Relaxed surfaces of Ag2CdSiTe4 (Pmn21)

Miller indices refer to the conventional cell with roughly a = 8.9 Å, b = 7.8 Å, c = 7.3 Å. A slab's termination, or an adsorbate's site, needn't be the most stable one. Unless it was free, the lattice is the bulk crystal's, which may come from another functional.

A (010) slab (8 Ag, 4 Cd, 4 Si and 16 Te atoms), relaxed in r2SCAN:
32
Lattice="7.3864 0 0 0 8.7987 0 0 0 27.3866" pbc="T T F"
Te 4.488 2.02 7.076
Te 4.488 6.778 7.076
Ag 6.999 2.235 8.011
Ag 6.999 6.564 8.011
Te 1.213 0 8.257
Si 3.764 0 8.44
Cd 3.96 4.399 8.602
Te 1.018 4.399 8.868
Te 4.606 0 10.818
Cd 0.097 0 10.864
Si 0.082 4.399 11.205
Te 4.933 4.399 11.247
Ag 3.637 2.157 12.278
Ag 3.637 6.642 12.278
Te 0.88 2.327 12.439
Te 0.88 6.472 12.439
Te 4.573 2.072 14.948
Te 4.573 6.727 14.948
Ag 7.33 2.242 15.109
Ag 7.33 6.557 15.109
Te 1.24 0 16.14
Si 3.775 0 16.182
Cd 3.79 4.399 16.523
Te 0.913 4.399 16.568
Te 4.711 0 18.518
Cd 0.267 0 18.785
Si 0.071 4.399 18.947
Te 4.907 4.399 19.129
Ag 3.306 2.164 19.376
Ag 3.306 6.634 19.376
Te 0.795 2.379 20.311
Te 0.795 6.42 20.311

A (110) slab (8 Ag, 4 Cd, 4 Si and 16 Te atoms), relaxed in r2SCAN with the first 12 atoms held:
32
Lattice="7.3864 0 0 0 11.7353 0 0 0 24.8289" pbc="T T F"
Te 4.542 8.476 10.353
Ag 7.298 8.403 10.577
Ag 3.605 3.263 11.402
Te 0.849 3.494 11.357
Te 4.577 0.681 11.731
Cd 0.054 0.748 11.807
Cd 3.747 7.689 13.022
Te 0.884 7.756 13.098
Ag 7.298 5.174 13.427
Te 4.542 4.943 13.472
Ag 3.605 0.034 14.252
Te 0.849 11.696 14.475
Te 0.793 2.86 7.153
Te 4.488 11.438 7.657
Ag 7.016 0.605 8.129
Cd 3.33 2.194 8.105
Te 0.559 6.635 8.499
Te 4.81 4.346 9.038
Si 7.376 4.29 9.08
Ag 3.142 6.521 9.094
Te 1.157 10.782 9.838
Si 3.696 10.828 9.977
Si 0.003 9.344 14.852
Te 4.85 9.39 14.99
Ag 6.835 1.916 15.735
Si 3.683 4.146 15.749
Te 1.116 4.09 15.79
Te 4.252 1.802 16.33
Cd 7.023 6.243 16.724
Ag 3.323 7.832 16.7
Te 0.795 8.734 17.172
Te 4.486 5.577 17.675

A (120) slab (12 Ag, 6 Cd, 6 Si and 24 Te atoms), relaxed in r2SCAN with the first 24 atoms held:
48
Lattice="7.3864 0 0 0 19.2346 0 0 0 26.1548" pbc="T T F"
Te 4.542 12 10.752
Ag 7.298 12.234 10.779
Te 0.884 14.794 11.247
Cd 3.747 14.753 11.155
Te 4.577 0.416 11.355
Cd 0.054 0.457 11.448
Ag 3.605 2.976 11.823
Te 0.849 3.21 11.85
Te 4.542 8.262 12.402
Ag 7.298 8.124 12.593
Te 1.189 10.601 12.643
Si 3.722 10.645 12.741
Si 0.029 15.75 13.413
Te 4.882 15.793 13.512
Ag 3.605 18.27 13.562
Te 0.849 18.133 13.753
Te 4.542 3.95 14.304
Ag 7.298 4.184 14.332
Cd 3.747 6.703 14.707
Te 0.884 6.744 14.8
Te 4.577 11.6 14.907
Cd 0.054 11.641 15
Ag 3.605 14.161 15.375
Te 0.849 14.395 15.403
Te 4.497 0.66 7.202
Te 0.836 3.883 7.665
Ag 6.987 1.482 7.896
Cd 3.349 2.896 8.401
Te 4.435 16.201 8.796
Te 1.174 18.699 9.012
Si 3.727 18.579 9.224
Ag 6.98 16.555 9.62
Si 0.001 4.665 9.921
Te 4.821 4.722 9.894
Te 0.57 7.072 10.08
Ag 3.157 6.779 10.595
Ag 6.85 0.381 15.56
Te 4.263 0.088 16.074
Si 3.694 2.495 16.234
Te 1.127 2.438 16.261
Ag 3.286 9.84 16.535
Si 0.034 7.816 16.931
Te 4.867 7.696 17.143
Te 0.742 10.194 17.359
Cd 7.042 4.264 17.753
Ag 3.293 5.678 18.259
Te 4.529 3.277 18.49
Te 0.804 6.5 18.953

A (230) slab (20 Ag, 10 Cd, 10 Si and 40 Te atoms), relaxed in r2SCAN with the first 46 atoms held:
80
Lattice="7.3864 0 0 0 30.6261 0 0 0 27.6653" pbc="T T F"
Cd 0.054 0.573 11.461
Ag 3.605 3.119 11.542
Te 0.849 3.355 11.541
Te 4.542 8.437 11.503
Te 1.189 10.788 11.471
Ag 3.605 18.512 11.495
Si 3.722 10.843 11.564
Si 0.029 15.992 11.639
Ag 7.298 8.322 11.709
Te 4.882 16.046 11.732
Te 0.849 18.398 11.7
Te 4.542 23.48 11.662
Ag 7.298 23.715 11.662
Cd 3.747 26.261 11.743
Te 0.884 26.312 11.83
Te 4.577 12.043 13.604
Cd 0.054 12.095 13.692
Te 4.542 19.958 13.734
Te 1.189 22.309 13.702
Ag 3.605 30.033 13.726
Ag 3.605 14.641 13.772
Te 0.849 14.876 13.772
Si 3.722 22.364 13.795
Te 4.542 4.375 13.893
Ag 7.298 4.61 13.893
Ag 7.298 19.844 13.94
Si 0.029 27.513 13.87
Te 0.849 29.919 13.931
Cd 3.747 7.156 13.973
Te 4.882 27.568 13.963
Te 0.884 7.208 14.061
Te 4.577 23.565 15.835
Te 1.189 3.205 15.933
Cd 0.054 23.616 15.923
Te 4.542 0.853 15.965
Si 3.722 3.259 16.026
Ag 3.605 10.929 15.957
Ag 3.605 26.162 16.003
Te 0.849 26.397 16.003
Si 0.029 8.408 16.101
Te 4.542 15.896 16.124
Ag 7.298 16.131 16.124
Ag 7.298 0.739 16.171
Te 4.882 8.463 16.194
Te 0.849 10.814 16.162
Cd 3.747 18.677 16.204
Te 4.486 0.273 7.2
Te 0.833 3.53 7.303
Ag 6.975 1.172 7.803
Cd 3.35 2.636 8.142
Te 4.422 27.412 9.219
Te 1.16 29.923 9.155
Te 0.574 6.979 9.34
Te 4.821 4.618 9.424
Te 4.525 11.846 9.39
Si 3.716 29.826 9.363
Si 0.001 4.568 9.455
Te 0.829 14.996 9.459
Ag 3.164 6.748 9.881
Ag 7.073 12.589 10.024
Ag 6.965 27.859 10.005
Cd 3.386 14.234 10.241
Te 4.555 0.495 11.364
Te 0.862 18.756 16.302
Cd 7.08 5.017 17.424
Ag 3.379 6.661 17.641
Ag 3.272 22.018 17.66
Ag 6.857 12.502 17.784
Te 4.522 4.255 18.206
Te 1.127 14.633 18.241
Si 3.695 14.683 18.21
Te 0.832 7.405 18.276
Te 4.267 12.272 18.325
Si 0.023 20.051 18.302
Te 0.729 22.465 18.447
Te 4.854 19.954 18.51
Cd 7.043 16.615 19.523
Ag 3.282 18.079 19.862
Te 4.526 15.72 20.362
Te 0.792 18.977 20.465
